Relaxed surfaces of MgSc2O4 (Fd-3m)

Miller indices refer to the conventional cell with roughly a = 8.8 Å. A slab's termination, or an adsorbate's site, needn't be the most stable one. Unless it was free, the lattice is the bulk crystal's, which may come from another functional.

A (100) slab (12 Mg, 48 O and 24 Sc atoms), relaxed in r2SCAN with the first 30 atoms held:
84
Lattice="6.1842 0 0 0 12.3683 0 0 0 28.0186" pbc="T T F"
Mg 3.092 1.546 11.823
Mg 3.092 7.73 11.823
O 0 3.201 12.839
O 0 6.075 12.839
O 0 9.385 12.839
O 0 12.259 12.839
Sc 1.546 4.638 12.916
Sc 4.638 4.638 12.916
Sc 1.546 10.822 12.916
Sc 4.638 10.822 12.916
O 3.092 3.201 12.993
O 3.092 6.075 12.993
O 3.092 9.385 12.993
O 3.092 12.259 12.993
Mg 0 1.546 14.009
Mg 0 7.73 14.009
O 1.655 4.638 15.025
O 4.529 4.638 15.025
O 1.655 10.822 15.025
O 4.529 10.822 15.025
Sc 3.092 0 15.103
Sc 3.092 3.092 15.103
Sc 3.092 6.184 15.103
Sc 3.092 9.276 15.103
O 1.655 1.546 15.18
O 4.529 1.546 15.18
O 1.655 7.73 15.18
O 4.529 7.73 15.18
Mg 0 4.638 16.196
Mg 0 10.822 16.196
Mg 1.179 10.822 8.422
O 3.104 2.85 8.542
O 3.104 6.426 8.542
O 2.896 9.302 8.493
O 2.896 12.342 8.493
O 0.021 0.043 8.643
Sc 4.545 1.449 8.63
Sc 1.574 1.585 8.643
Sc 1.574 7.691 8.643
Sc 4.546 7.827 8.63
O 0.021 9.232 8.643
O 6.104 2.733 8.66
O 6.105 6.543 8.66
Mg 3.093 4.638 9.486
Mg 3.363 10.822 9.681
O 4.71 1.471 10.66
O 1.436 1.559 10.688
Sc 6.145 3.124 10.66
Sc 6.145 6.152 10.661
O 1.436 7.717 10.688
O 4.71 7.805 10.66
O 1.478 10.822 10.698
Sc 0.029 0.034 10.765
O 1.404 4.638 10.761
O 4.715 4.638 10.79
Sc 0.029 9.242 10.765
O 4.842 10.822 10.871
O 3.091 0.067 17.207
O 3.092 2.857 17.248
O 3.092 6.419 17.248
O 3.091 9.209 17.207
Sc 1.551 1.502 17.274
Sc 4.633 1.502 17.274
O 0 2.992 17.325
O 0 6.285 17.325
Sc 1.551 7.774 17.274
Sc 4.633 7.775 17.274
O 0 0.076 17.393
O 0 9.2 17.393
Mg 3.092 10.822 18.508
Sc 0 3.18 19.328
Mg 3.092 3.176 19.267
Sc 0 6.097 19.329
Mg 3.092 6.1 19.267
O 1.411 1.709 19.363
O 4.773 1.709 19.363
O 1.411 7.567 19.363
O 4.773 7.568 19.363
Sc 0 9.332 19.42
Sc 0 12.313 19.42
O 1.35 10.822 19.515
O 4.835 10.822 19.515
O 1.551 4.638 19.585
O 4.633 4.638 19.585

A (100) slab (12 Mg, 48 O and 24 Sc atoms), relaxed in r2SCAN:
84
Lattice="8.7457 0 0 0 8.7457 0 0 0 28.0186" pbc="T T F"
Mg 1.823 8.39 8.439
O 2.035 2.099 8.479
O 0.125 4.229 8.514
O 6.407 6.692 8.514
O 4.277 8.602 8.476
O 8.647 0.088 8.594
Sc 8.703 2.241 8.63
Sc 2.135 4.249 8.61
O 2.266 6.469 8.597
Sc 4.419 6.525 8.624
Sc 6.428 8.703 8.606
O 6.693 1.966 8.675
O 4.144 4.514 8.669
Mg 7.639 5.46 9.481
Mg 3.459 1.277 9.598
O 6.572 0.051 10.644
O 2.233 4.391 10.649
O 2.069 8.64 10.589
O 8.653 2.086 10.678
Sc 6.552 2.209 10.686
Sc 4.394 4.373 10.678
Sc 2.145 6.483 10.714
O 4.268 6.471 10.67
Sc 8.66 8.707 10.709
O 6.486 4.304 10.779
O 0.054 6.618 10.787
O 4.474 2.3 10.851
Mg 1.065 3.256 11.831
Mg 5.441 7.624 11.82
Sc 2.182 0.016 12.845
O 6.479 2.267 12.839
O 4.446 4.302 12.834
O 2.103 6.648 12.8
O 0.079 8.67 12.795
O 4.269 0.085 12.936
Sc 4.382 2.216 12.931
Sc 6.556 4.378 12.876
Sc 8.731 6.553 12.891
O 2.251 2.103 13.002
O 8.668 4.448 12.977
O 6.635 6.481 12.974
Mg 7.647 1.087 13.983
Mg 3.268 5.46 13.983
O 2.251 0.071 14.963
O 4.269 2.09 15.029
O 6.635 4.439 14.992
O 8.668 6.472 14.988
Sc 4.382 8.704 15.034
Sc 2.182 2.158 15.12
Sc 8.731 4.367 15.074
Sc 6.556 6.542 15.089
O 4.446 6.618 15.132
O 6.479 8.653 15.126
O 0.079 2.25 15.17
O 2.103 4.272 15.166
Mg 5.441 3.296 16.145
Mg 1.065 7.664 16.134
O 4.474 8.62 17.114
O 0.054 4.302 17.178
O 6.486 6.616 17.186
O 8.653 0.088 17.288
O 6.572 2.123 17.322
Sc 8.66 2.214 17.256
Sc 2.145 4.438 17.251
O 4.268 4.449 17.295
O 2.233 6.529 17.316
Sc 4.394 6.547 17.287
Sc 6.552 8.711 17.279
O 2.069 2.28 17.376
Mg 3.459 0.897 18.367
Mg 7.639 5.461 18.484
O 6.693 0.209 19.29
Sc 4.419 4.395 19.341
O 4.144 6.406 19.296
Sc 8.703 8.679 19.335
O 8.647 2.087 19.371
Sc 6.428 2.217 19.359
O 2.266 4.451 19.368
Sc 2.135 6.671 19.355
O 2.035 0.075 19.486
O 4.277 2.318 19.489
Mg 1.823 2.53 19.526
O 6.407 4.228 19.451
O 0.125 6.692 19.451

A (100) slab (6 Mg, 24 O and 12 Sc atoms), relaxed in r2SCAN with the first 14 atoms held:
42
Lattice="6.1842 0 0 0 6.1842 0 0 0 27.0026" pbc="T T F"
Mg 4.638 3.092 11.823
O 0.109 0 12.839
O 2.983 0 12.839
Sc 1.546 1.546 12.916
Sc 1.546 4.638 12.916
O 0.109 3.092 12.993
O 2.983 3.092 12.993
Mg 4.638 0 14.009
O 1.546 1.655 15.025
O 1.546 4.529 15.025
Sc 0 3.092 15.103
Sc 3.092 3.092 15.103
O 4.638 1.655 15.18
O 4.638 4.529 15.18
Mg 1.546 0 7.899
O 3.232 3.092 8.494
O 6.044 3.092 8.494
O 3.292 0 8.553
O 5.984 0 8.553
Sc 4.638 1.64 8.634
Sc 4.638 4.544 8.634
Mg 1.546 3.092 9.601
O 4.638 1.443 10.635
O 4.638 4.741 10.635
O 1.546 1.395 10.705
O 1.546 4.789 10.705
Sc 3.095 0 10.797
Sc 6.182 0 10.797
Mg 1.546 0 16.273
O 3.182 3.092 17.156
O 6.095 3.092 17.156
O 3.206 0 17.319
O 6.07 0 17.319
Sc 4.638 1.559 17.361
Sc 4.638 4.625 17.361
Mg 1.546 3.092 18.488
O 4.638 1.3 19.347
O 4.638 4.885 19.347
Sc 0.072 0 19.399
Sc 3.02 0 19.399
O 1.546 1.379 19.445
O 1.546 4.805 19.445

A (311) slab (8 Mg, 32 O and 16 Sc atoms), relaxed in r2SCAN with the first 22 atoms held:
56
Lattice="6.1842 0 0 -3.0921 10.2553 0 0 0 25.4477" pbc="T T F"
Sc 1.546 2.331 10.816
Sc 0 7.458 10.816
Sc 3.092 7.458 10.816
Mg 4.638 0.466 11.146
O -1.546 8.791 11.359
O 0.109 3.696 11.545
O 2.983 3.696 11.545
O 1.546 8.725 11.499
Sc 1.546 5.128 12.135
O 0.109 6.559 12.724
O 2.983 6.559 12.724
O 1.546 1.53 12.77
O 4.638 1.464 12.91
Mg -1.546 9.789 13.123
Sc 0 2.797 13.453
Sc 3.092 2.797 13.453
Sc 1.546 7.925 13.453
Mg -1.546 6.06 13.783
O 1.546 4.129 13.996
O 4.638 4.064 14.135
O 0.109 9.29 14.182
O 2.983 9.29 14.182
O 3.064 5.872 7.403
O 4.643 0.647 7.566
O 1.535 0.675 7.741
Sc 3.152 1.836 8.224
Sc -1.782 6.911 8.153
Mg 1.516 9.087 8.169
Sc -0.068 1.86 8.253
O 1.551 3.15 8.831
O 4.609 3.17 8.771
Mg 2.091 4.991 8.758
O -0.152 8.277 8.777
O 3.191 8.37 8.872
Sc -1.532 9.805 9.42
O -1.597 6.151 10.018
O 3.004 0.935 10.062
O 0.097 0.95 10.073
O 1.55 6.141 10.256
Mg 4.676 4.133 10.506
Sc 4.58 0.418 14.847
O -0.138 1.908 15.328
O 3.189 1.94 15.358
O 1.635 7.11 15.382
O -1.514 7.006 15.565
Mg 1.657 5.142 15.856
Sc 3.196 8.48 16.013
Mg 1.518 1.242 16.083
Sc 4.632 3.355 16.062
Sc 0.048 8.4 16.37
O 1.649 9.659 16.544
O -1.52 9.693 16.578
O -0.029 4.501 16.695
O 3.333 4.647 16.824
Sc -1.253 5.913 17.283
O -0.243 7.348 17.971

A (310) slab (16 Mg, 64 O and 32 Sc atoms), relaxed in r2SCAN with the first 42 atoms held:
112
Lattice="8.7457 0 0 0 13.8282 0 0 0 25.4177" pbc="T T F"
O 8.668 6.174 10.858
O 4.45 13.088 10.858
Mg 5.466 2.766 10.956
Sc 6.559 6.223 10.956
Mg 7.653 9.68 10.956
Sc 6.559 13.137 10.956
O 4.45 6.272 11.054
O 8.668 13.186 11.054
Sc 0 1.383 11.647
O 2.109 1.481 11.598
Sc 4.373 8.297 11.647
O 2.264 8.395 11.598
O 6.637 1.285 11.696
O 6.482 8.199 11.696
O 0.077 3.408 12.241
O 4.296 10.322 12.241
Mg 3.28 0 12.339
Sc 2.186 3.457 12.339
Mg 1.093 6.914 12.339
Sc 2.186 10.371 12.339
O 4.296 3.506 12.436
O 0.077 10.42 12.436
Sc 4.373 5.531 13.03
O 6.482 5.629 12.981
Sc 0 12.445 13.03
O 6.637 12.543 12.981
O 2.264 5.434 13.079
O 2.109 12.348 13.079
O 8.668 0.643 13.624
O 4.45 7.557 13.624
Sc 6.559 0.691 13.722
Mg 7.653 4.148 13.722
Sc 6.559 7.606 13.722
Mg 5.466 11.063 13.722
O 4.45 0.74 13.819
O 8.668 7.654 13.819
Sc 4.373 2.766 14.413
O 2.264 2.863 14.364
Sc 0 9.68 14.413
O 2.109 9.777 14.364
O 6.482 2.668 14.462
O 6.637 9.582 14.462
O 2.51 2.481 7.515
O 6.358 2.926 7.466
O 1.863 9.395 7.515
O 6.761 9.84 7.466
Sc 4.312 3.061 7.655
Sc 0.061 9.975 7.655
Sc 6.552 4.806 8.248
O 4.511 4.907 8.203
Sc 6.567 11.72 8.248
O 8.607 11.821 8.203
Mg 7.346 1.599 8.439
O 8.559 4.983 8.375
Mg 5.772 8.513 8.439
O 4.56 11.897 8.375
O 6.666 6.856 8.921
O 6.453 13.77 8.921
Sc 0.128 6.875 8.98
Sc 4.244 13.789 8.98
O 2.3 0.031 9.078
O 2.073 6.945 9.078
Sc 2.124 2.001 9.351
Sc 2.249 8.915 9.351
O 4.349 2.038 9.456
O 0.024 8.952 9.456
Mg 3.255 5.521 9.568
Mg 1.118 12.435 9.568
O 0.011 2.124 9.677
O 4.362 9.038 9.677
Sc 0.058 4.154 10.198
O 6.631 4.243 10.24
Sc 4.315 11.068 10.198
O 6.487 11.157 10.24
O 2.113 4.027 10.346
O 2.26 10.941 10.346
Sc 2.114 4.839 15.011
Sc 2.259 11.753 15.011
Mg 1.059 1.437 15.086
Mg 3.314 8.351 15.086
O 4.27 4.726 15.159
O 0.04 4.948 15.226
O 0.103 11.64 15.159
O 4.333 11.862 15.226
O 6.443 0.177 15.825
O 6.675 7.092 15.825
Sc 4.349 0.091 15.917
O 2.181 6.858 15.858
Sc 0.024 7.005 15.917
O 2.192 13.772 15.858
O 4.533 2.091 16.446
Sc 6.701 2.178 16.402
O 8.585 9.005 16.446
Sc 6.418 9.092 16.402
Mg 5.635 5.637 16.539
Mg 7.484 12.551 16.539
O 8.689 2.214 16.56
O 4.43 9.129 16.56
O 2.082 4.248 17.091
Sc 8.704 4.199 17.112
Sc 4.415 11.113 17.112
O 2.291 11.162 17.091
Mg 3.976 3.772 17.229
O 6.655 4.043 17.163
Mg 0.397 10.686 17.229
O 6.463 10.957 17.163
Sc 2.39 6.16 17.704
Sc 1.983 13.074 17.704
O 0.34 6.135 17.766
O 4.033 13.049 17.766
O 4.246 5.592 17.927
O 0.126 12.506 17.927

A (210) slab (12 Mg, 48 O and 24 Sc atoms), relaxed in r2SCAN with the first 34 atoms held:
84
Lattice="8.7457 0 0 -4.3729 9.778 0 0 0 26.7718" pbc="T T F"
O -0.077 5.832 11.292
O 6.637 0.874 11.43
Sc 0 0.978 11.396
O 2.109 1.081 11.361
Sc -2.186 5.867 11.396
O 4.45 5.901 11.499
Mg -1.093 9.289 11.885
O 0.077 2.899 12.27
O 2.264 7.926 12.339
Sc 2.186 2.933 12.374
O -2.264 7.719 12.408
Sc 4.373 7.822 12.374
O 4.296 2.968 12.477
Mg 1.093 6.356 12.862
O 4.296 9.743 13.248
O 6.482 4.993 13.317
Sc 6.559 0 13.351
O 2.264 4.785 13.386
Sc 4.373 4.889 13.351
O 4.45 0.035 13.455
Mg -1.093 3.422 13.84
O 4.45 6.81 14.226
Sc 4.373 1.956 14.329
O 2.264 2.059 14.295
Sc -2.186 6.845 14.329
O 6.482 1.852 14.364
O -0.077 6.879 14.433
Mg 1.093 0.489 14.818
O 4.296 3.877 15.203
Sc 2.186 3.911 15.307
O -2.109 8.697 15.342
Sc 0 8.8 15.307
O 2.109 8.904 15.272
O 0.077 3.946 15.411
O 2.481 2.708 7.439
O 6.289 3.131 7.45
Sc 4.266 3.312 7.663
Mg 7.288 1.697 8.248
O 2.402 0.011 8.51
O 6.339 0.044 8.502
Sc 6.553 4.856 8.518
O 4.497 5.043 8.466
Sc 4.364 0.198 8.748
O -0.185 4.978 8.659
Sc 2.068 1.974 9.172
Mg -2.991 8.411 9.303
O 4.294 2.058 9.375
O 0.005 1.985 9.507
Sc 0.13 6.728 9.538
O -2.038 6.763 9.465
O 2.088 6.92 9.541
Mg 3.243 5.399 9.941
O 0.083 8.759 10.306
Sc 2.251 8.751 10.287
O 2.082 3.788 10.421
Sc 0.029 3.9 10.396
O 6.621 4.004 10.378
O 4.322 8.838 10.517
Mg 5.467 2.465 10.978
Mg 3.311 7.378 15.816
Sc 6.655 0.996 16.22
O 4.48 0.884 16.259
O 2.203 5.788 16.326
O -2.103 5.996 16.286
O -0.024 1.07 16.394
Sc 0.018 5.882 16.388
Mg 5.456 4.434 16.792
O -0.156 7.837 17.188
Sc -2.333 7.895 17.201
O 6.606 2.853 17.272
O 2.12 3.074 17.253
O 4.435 7.988 17.325
Sc 0.004 3.046 17.427
Mg 3.171 1.548 17.808
O 6.679 0.123 18.137
O 0.344 4.898 18.125
Sc 2.492 4.886 18.116
Sc 0.068 0.079 18.169
O -2.264 9.662 18.183
O 4.334 4.631 18.346
Mg 0.44 9.328 18.274
Sc 6.338 1.964 19.032
O -0.353 1.89 19.101
O 4.528 1.248 19.184
